Relaxed surfaces of MgCu2Be3 (P6/mmm)

Miller indices refer to the conventional cell with roughly a = 4.5 Å, c = 3.7 Å. A slab's termination, or an adsorbate's site, needn't be the most stable one. Unless it was free, the lattice is the bulk crystal's, which may come from another functional.

A (10-10) slab (6 Be, 4 Cu and 2 Mg atoms), relaxed in RPBE with the first 6 atoms held:
12
Lattice="3.8015 0 0 0 4.6524 0 0 0 21.0352" pbc="T T F"
Cu 0 2.326 5.989
Be 1.901 1.184 6.627
Be 1.901 3.468 6.627
Cu 0 0 7.172
Be 1.901 0 8.596
Mg 0 2.326 8.596
Cu 0 0 9.886
Be 1.901 1.148 10.579
Be 1.901 3.504 10.579
Cu 0 2.326 11.326
Be 1.901 2.326 12.44
Mg 0 0 12.565

A (10-10) slab with Cl added as an adsorbate (12 Be, 1 Cl, 8 Cu and 4 Mg atoms), relaxed in RPBE with the first 12 atoms held:
25
Lattice="3.8015 4.6524 0 -3.8015 4.6524 0 0 0 21.0352" pbc="T T F"
Cu 0 2.326 5.989
Cu 0 6.979 5.989
Be -1.901 3.468 6.627
Be 1.901 3.468 6.627
Be -1.901 5.837 6.627
Be 1.901 5.837 6.627
Cu 0 0 7.172
Cu 0 4.652 7.172
Mg 0 2.326 8.596
Be -1.901 4.652 8.596
Be 1.901 4.652 8.596
Mg 0 6.979 8.596
Cu 0.006 4.648 9.924
Cu 3.795 4.648 9.924
Be -1.901 3.474 10.55
Be 1.901 3.467 10.498
Be -1.901 5.773 10.619
Be 1.901 5.811 10.661
Cu -0.004 2.309 11.317
Cu 0.004 6.961 11.317
Be 1.901 2.434 12.404
Be -1.901 2.436 12.577
Mg 0.039 4.646 12.616
Mg 3.763 4.646 12.616
Cl -1.901 3.674 14.265

A (10-10) slab with Cl added as an adsorbate (12 Be, 1 Cl, 8 Cu and 4 Mg atoms), relaxed in RPBE with the first 12 atoms held:
25
Lattice="3.8015 4.6524 0 -3.8015 4.6524 0 0 0 21.0352" pbc="T T F"
Cu 0 2.326 5.989
Cu 0 6.979 5.989
Be -1.901 3.468 6.627
Be 1.901 3.468 6.627
Be -1.901 5.837 6.627
Be 1.901 5.837 6.627
Cu 0 0 7.172
Cu 0 4.652 7.172
Mg 0 2.326 8.596
Be -1.901 4.652 8.596
Be 1.901 4.652 8.596
Mg 0 6.979 8.596
Cu 0 0 9.873
Cu 0 4.652 9.873
Be -1.901 3.525 10.603
Be 1.901 3.492 10.633
Be -1.901 5.813 10.633
Be 1.901 5.78 10.603
Cu 0.005 2.326 11.291
Cu -0.005 6.979 11.291
Be -1.901 2.326 12.409
Mg 0 0 12.526
Mg 0 4.652 12.526
Be 1.901 2.326 12.625
Cl 1.901 2.326 14.584

A (10-10) slab with OH added as an adsorbate (12 Be, 8 Cu, 1 H, 4 Mg and 1 O atoms), relaxed in RPBE with the first 12 atoms held:
26
Lattice="3.8015 4.6524 0 -3.8015 4.6524 0 0 0 21.0352" pbc="T T F"
Cu 0 2.326 5.989
Cu 0 6.979 5.989
Be -1.901 3.468 6.627
Be 1.901 3.468 6.627
Be -1.901 5.837 6.627
Be 1.901 5.837 6.627
Cu 0 0 7.172
Cu 0 4.652 7.172
Mg 0 2.326 8.596
Be -1.901 4.652 8.596
Be 1.901 4.652 8.596
Mg 0 6.979 8.596
Cu -3.795 4.648 9.943
Cu -0.007 4.648 9.943
Be 1.901 3.446 10.482
Be -1.901 3.476 10.508
Be 1.901 5.779 10.612
Be -1.901 5.812 10.669
Cu -0.003 2.302 11.315
Cu 0.003 6.954 11.315
Be -1.901 2.471 12.43
Be 1.901 2.516 12.569
Mg 0.061 4.639 12.64
Mg 3.741 4.639 12.64
O 1.901 3.753 13.65
H 1.901 3.497 14.588

A (10-10) slab with OH added as an adsorbate (12 Be, 8 Cu, 1 H, 4 Mg and 1 O atoms), relaxed in RPBE with the first 12 atoms held:
26
Lattice="3.8015 4.6524 0 -3.8015 4.6524 0 0 0 21.0352" pbc="T T F"
Cu 0 2.326 5.989
Cu 0 6.979 5.989
Be -1.901 3.468 6.627
Be 1.901 3.468 6.627
Be -1.901 5.837 6.627
Be 1.901 5.837 6.627
Cu 0 0 7.172
Cu 0 4.652 7.172
Mg 0 2.326 8.596
Be -1.901 4.652 8.596
Be 1.901 4.652 8.596
Mg 0 6.979 8.596
Cu -0.002 4.655 9.883
Cu 3.799 4.65 9.883
Be -1.904 3.523 10.61
Be 1.894 3.486 10.627
Be -1.907 5.818 10.627
Be 1.898 5.782 10.61
Cu -0.005 2.326 11.269
Cu -0.018 6.979 11.331
Be 1.892 6.979 12.44
Mg 0.027 4.632 12.537
Mg -3.774 4.673 12.537
Be 1.894 2.326 12.678
O 1.617 2.326 14.171
H -1.427 6.979 14.775
